Relaxed structures: Pnma GeS(100) on R-3m RbHoO2(10-11)

6 cells of GeS(100) on 4 of RbHoO2(10-11), with [010] along [1-210]; the film is strained by −1.0% and −4.3% in the plane and +1.4% along its normal. The learned potential PET-MAD placed the film on the substrate, for up to three pairs of terminations. DFT then relaxed up to 6 Å on each side of the interface, with the rest of the substrate held and the rest of the film rigid, and the same atoms of each slab alone.

The interface (60 Ge, 28 Ho, 56 O, 28 Rb and 60 S atoms), relaxed in r2SCAN+rVV10:
232
Lattice="-6.891 0 0 3.4455 -13.1015 0 0 0 64" pbc="T T F"
Rb -3.447 -8.567 7.516
Rb -5.17 -2.016 7.516
O -1.78 -7.338 9.208
O 1.784 -7.305 9.181
O -3.503 -0.787 9.208
O 0.061 -0.754 9.181
Ho 1.72 -12.888 10.076
Ho -0.003 -6.337 10.076
Ho -1.719 -12.785 10.155
Ho -3.441 -6.234 10.155
O -3.471 -11.477 10.859
O 0.027 -11.495 10.872
O -5.194 -4.927 10.859
O -1.696 -4.944 10.872
Rb -1.717 -9.301 11.245
Rb 1.714 -9.315 11.193
Rb -3.44 -2.751 11.245
Rb -0.009 -2.764 11.193
O 0.004 -7.064 12.149
O -1.719 -0.514 12.149
O -3.447 -7.04 12.181
O -5.17 -0.489 12.181
Ho -3.454 -12.281 12.992
Ho 0.009 -12.283 12.997
Ho -5.177 -5.73 12.992
Ho -1.714 -5.732 12.997
O -1.723 -11.031 13.809
O 1.723 -11.03 13.817
O -3.446 -4.481 13.809
O 0 -4.479 13.817
Rb -3.445 -8.816 14.475
Rb 0 -8.816 14.475
Rb -5.168 -2.265 14.475
Rb -1.723 -2.265 14.475
O -1.723 -6.59 15.139
O 1.723 -6.59 15.139
O -3.446 -0.039 15.139
O 0 -0.039 15.139
Ho -1.723 -11.865 15.95
Ho 1.723 -11.865 15.95
Ho -3.445 -5.314 15.95
Ho 0 -5.314 15.95
O -3.445 -10.59 16.76
O 0 -10.59 16.76
O -5.168 -4.039 16.76
O -1.723 -4.039 16.76
Rb -1.723 -8.363 17.424
Rb 1.723 -8.363 17.424
Rb -3.446 -1.812 17.424
Rb 0 -1.812 17.424
O -1.723 -12.687 18.088
O 1.723 -12.687 18.088
O -3.446 -6.137 18.088
O 0 -6.137 18.088
Ho -3.446 -11.412 18.899
Ho 0 -11.412 18.899
Ho -5.168 -4.861 18.899
Ho -1.723 -4.861 18.899
O -1.723 -10.136 19.709
O 1.723 -10.136 19.709
O -3.446 -3.586 19.709
O 0 -3.586 19.709
Rb -3.445 -7.91 20.373
Rb 0 -7.91 20.373
Rb -5.168 -1.359 20.373
Rb -1.723 -1.359 20.373
O -3.446 -12.234 21.038
O 0 -12.234 21.038
O -5.168 -5.683 21.038
O -1.723 -5.683 21.038
Ho -1.723 -10.959 21.848
Ho 1.723 -10.959 21.848
Ho -3.446 -4.408 21.848
Ho 0 -4.408 21.848
O -3.446 -9.683 22.658
O 0 -9.683 22.658
O -5.168 -3.133 22.658
O -1.723 -3.133 22.658
Rb -1.723 -7.457 23.323
Rb 1.723 -7.457 23.323
Rb -3.446 -0.906 23.323
Rb 0 -0.906 23.323
O -1.721 -11.778 23.988
O 1.724 -11.779 23.982
O -3.446 -5.221 23.977
O 0.001 -5.221 23.97
Ho -3.449 -10.524 24.788
Ho 0.008 -10.534 24.793
Ho -5.175 -3.966 24.769
Ho -1.715 -3.98 24.776
O -1.714 -9.232 25.586
O 1.718 -9.209 25.599
O -3.436 -2.687 25.588
O -0.009 -2.659 25.604
Rb -3.486 -6.944 26.37
Rb 0.045 -6.931 26.379
Rb -5.194 -0.369 26.458
Rb -1.688 -0.358 26.488
O -3.468 -11.268 26.914
O -5.197 -4.757 26.874
O -1.697 -4.814 26.924
O 0.027 -11.312 26.958
Ho -1.724 -9.96 27.626
Ho -3.453 -3.481 27.592
Ho 1.732 -9.851 27.673
Ho 0.01 -3.36 27.651
O -3.385 -8.791 28.428
O -0.049 -8.809 28.44
O -5.11 -2.345 28.449
O -1.776 -2.39 28.484
Rb -1.689 -6.801 29.344
Rb -3.424 -0.591 29.582
Ge 0.081 -3.115 32.107
Ge -3.37 -11.87 32.239
Ge -3.401 -7.604 32.215
Ge 0.1 -7.606 32.197
Ge -3.373 -3.158 32.151
Ge 0.072 -11.8 32.376
S -5.098 -4.765 32.413
S -1.642 -4.767 32.397
S -1.649 -9.188 32.523
S 1.795 -9.208 32.542
S -5.087 -0.361 32.569
S -1.658 -0.361 32.56
S 0.078 -6.963 34.542
S -3.367 -2.632 34.549
S 0.072 -2.625 34.533
S -3.37 -11.316 34.616
S -3.375 -6.955 34.551
S 0.071 -11.313 34.704
Ge -5.1 -5.325 34.802
Ge -1.643 -5.338 34.793
Ge -1.665 -9.68 34.917
Ge 1.811 -9.691 34.94
Ge -5.096 -1.035 34.913
Ge -1.645 -1.027 34.905
Ge -3.369 -13.011 37.569
Ge 0.076 -13.011 37.569
Ge -3.369 -8.644 37.569
Ge 0.076 -8.644 37.569
Ge -3.37 -4.277 37.569
Ge 0.076 -4.277 37.569
S -1.647 -11.391 37.863
S 1.798 -11.391 37.863
S -1.647 -7.024 37.863
S 1.798 -7.024 37.863
S -5.093 -2.657 37.863
S -1.647 -2.657 37.863
S -3.37 -9.208 39.966
S 0.076 -9.208 39.966
S -3.37 -4.841 39.966
S 0.076 -4.841 39.966
S -3.37 -0.474 39.966
S 0.076 -0.474 39.966
Ge -1.647 -10.826 40.261
Ge 1.799 -10.826 40.261
Ge -5.092 -6.459 40.261
Ge -1.647 -6.459 40.261
Ge -5.092 -2.092 40.261
Ge -1.647 -2.092 40.261
Ge -3.371 -11.925 42.892
Ge 0.074 -11.925 42.892
Ge -3.371 -7.558 42.892
Ge 0.074 -7.558 42.892
Ge -3.371 -3.191 42.892
Ge 0.074 -3.191 42.892
S -1.648 -9.176 43.191
S 1.797 -9.176 43.191
S -5.094 -4.809 43.191
S -1.648 -4.809 43.191
S -5.094 -0.441 43.191
S -1.648 -0.441 43.191
S -3.371 -11.361 45.287
S 0.075 -11.361 45.287
S -3.371 -6.994 45.287
S 0.075 -6.994 45.287
S -3.371 -2.627 45.287
S 0.075 -2.627 45.287
Ge -1.648 -9.743 45.586
Ge 1.798 -9.743 45.586
Ge -5.093 -5.376 45.586
Ge -1.648 -5.376 45.586
Ge -5.093 -1.009 45.586
Ge -1.648 -1.009 45.586
Ge -3.369 -13.011 48.234
Ge 0.076 -13.011 48.234
Ge -3.369 -8.644 48.234
Ge 0.076 -8.644 48.234
Ge -3.37 -4.277 48.234
Ge 0.076 -4.277 48.234
S -1.647 -11.391 48.529
S 1.798 -11.391 48.529
S -1.647 -7.024 48.529
S 1.798 -7.024 48.529
S -5.093 -2.657 48.529
S -1.647 -2.657 48.529
S -3.37 -9.208 50.632
S 0.076 -9.208 50.632
S -3.37 -4.841 50.632
S 0.076 -4.841 50.632
S -3.37 -0.474 50.632
S 0.076 -0.474 50.632
Ge -1.647 -10.826 50.926
Ge 1.799 -10.826 50.926
Ge -5.092 -6.459 50.926
Ge -1.647 -6.459 50.926
Ge -5.092 -2.092 50.926
Ge -1.647 -2.092 50.926
Ge -3.369 -11.775 53.669
Ge 0.077 -11.775 53.669
Ge -3.369 -7.408 53.669
Ge 0.077 -7.408 53.669
Ge -3.369 -3.041 53.669
Ge 0.077 -3.041 53.669
S -1.647 -9.026 53.978
S 1.798 -9.026 53.978
S -5.093 -4.659 53.978
S -1.647 -4.659 53.978
S -5.093 -0.292 53.978
S -1.647 -0.292 53.978
S -3.37 -11.201 56.028
S 0.075 -11.201 56.028
S -3.37 -6.834 56.028
S 0.075 -6.834 56.028
S -3.37 -2.467 56.028
S 0.075 -2.467 56.028
Ge -1.65 -9.581 56.356
Ge 1.796 -9.581 56.356
Ge -5.095 -5.214 56.356
Ge -1.65 -5.214 56.356
Ge -5.095 -0.846 56.356
Ge -1.65 -0.846 56.356

The strained slab of Pnma GeS(100) alone (60 Ge and 60 S atoms), relaxed in r2SCAN+rVV10:
120
Lattice="-6.891 0 0 3.4455 -13.1015 0 0 0 38.4" pbc="T T F"
Ge -3.36 -11.935 7.136
Ge 0.085 -11.935 7.135
Ge -3.36 -7.57 7.135
Ge 0.085 -7.57 7.135
Ge -3.36 -3.201 7.136
Ge 0.085 -3.201 7.136
S -1.637 -9.183 7.434
S 1.808 -9.184 7.435
S -5.083 -4.815 7.436
S -1.637 -4.815 7.436
S -5.083 -0.447 7.437
S -1.638 -0.447 7.436
S -3.362 -11.381 9.497
S 0.084 -11.381 9.497
S -3.361 -7.011 9.496
S 0.085 -7.011 9.496
S -3.361 -2.644 9.497
S 0.084 -2.644 9.497
Ge -1.638 -9.764 9.8
Ge 1.807 -9.765 9.8
Ge -5.083 -5.395 9.801
Ge -1.637 -5.395 9.801
Ge -5.083 -1.028 9.802
Ge -1.638 -1.028 9.801
Ge -3.354 -8.8 12.517
Ge 0.092 -8.8 12.517
Ge -3.354 -4.432 12.517
Ge 0.092 -4.432 12.517
Ge -6.8 -0.065 12.517
Ge -3.354 -0.065 12.517
S -1.632 -11.547 12.812
S 1.814 -11.547 12.812
S -1.632 -7.179 12.812
S 1.814 -7.179 12.812
S -5.077 -2.812 12.812
S -1.632 -2.812 12.812
S -3.354 -9.364 14.914
S 0.091 -9.364 14.914
S -3.354 -4.997 14.914
S 0.091 -4.997 14.914
S -3.354 -0.63 14.914
S 0.091 -0.63 14.914
Ge -1.631 -10.982 15.209
Ge 1.814 -10.982 15.209
Ge -5.077 -6.615 15.209
Ge -1.631 -6.615 15.209
Ge -5.077 -2.248 15.209
Ge -1.631 -2.248 15.209
Ge -3.356 -12.081 17.84
Ge 0.09 -12.081 17.84
Ge -3.356 -7.713 17.84
Ge 0.09 -7.713 17.84
Ge -3.356 -3.346 17.84
Ge 0.09 -3.346 17.84
S -1.633 -9.331 18.139
S 1.813 -9.331 18.139
S -5.078 -4.964 18.139
S -1.633 -4.964 18.139
S -5.078 -0.597 18.139
S -1.633 -0.597 18.139
S -3.355 -11.517 20.235
S 0.09 -11.517 20.235
S -3.355 -7.15 20.235
S 0.09 -7.15 20.235
S -3.355 -2.783 20.235
S 0.09 -2.783 20.235
Ge -1.632 -9.899 20.534
Ge 1.813 -9.899 20.534
Ge -5.078 -5.532 20.534
Ge -1.632 -5.532 20.534
Ge -5.078 -1.164 20.534
Ge -1.632 -1.164 20.534
Ge -3.354 -8.8 23.183
Ge 0.092 -8.8 23.183
Ge -3.354 -4.432 23.183
Ge 0.092 -4.432 23.183
Ge -6.8 -0.065 23.183
Ge -3.354 -0.065 23.183
S -1.632 -11.547 23.477
S 1.814 -11.547 23.477
S -1.632 -7.179 23.477
S 1.814 -7.179 23.477
S -5.077 -2.812 23.477
S -1.632 -2.812 23.477
S -3.354 -9.364 25.58
S 0.091 -9.364 25.58
S -3.354 -4.997 25.58
S 0.091 -4.997 25.58
S -3.354 -0.63 25.58
S 0.091 -0.63 25.58
Ge -1.631 -10.982 25.874
Ge 1.814 -10.982 25.874
Ge -5.077 -6.615 25.874
Ge -1.631 -6.615 25.874
Ge -5.077 -2.248 25.874
Ge -1.631 -2.248 25.874
Ge -3.353 -11.931 28.617
Ge 0.092 -11.931 28.617
Ge -3.353 -7.564 28.617
Ge 0.092 -7.564 28.617
Ge -3.353 -3.197 28.617
Ge 0.092 -3.197 28.617
S -1.632 -9.182 28.926
S 1.814 -9.182 28.926
S -5.077 -4.815 28.926
S -1.632 -4.815 28.926
S -5.077 -0.448 28.926
S -1.632 -0.448 28.926
S -3.355 -11.357 30.976
S 0.091 -11.357 30.976
S -3.355 -6.989 30.976
S 0.091 -6.989 30.976
S -3.355 -2.622 30.976
S 0.091 -2.622 30.976
Ge -1.634 -9.736 31.304
Ge 1.811 -9.736 31.304
Ge -5.08 -5.369 31.304
Ge -1.634 -5.369 31.304
Ge -5.08 -1.002 31.304
Ge -1.634 -1.002 31.304
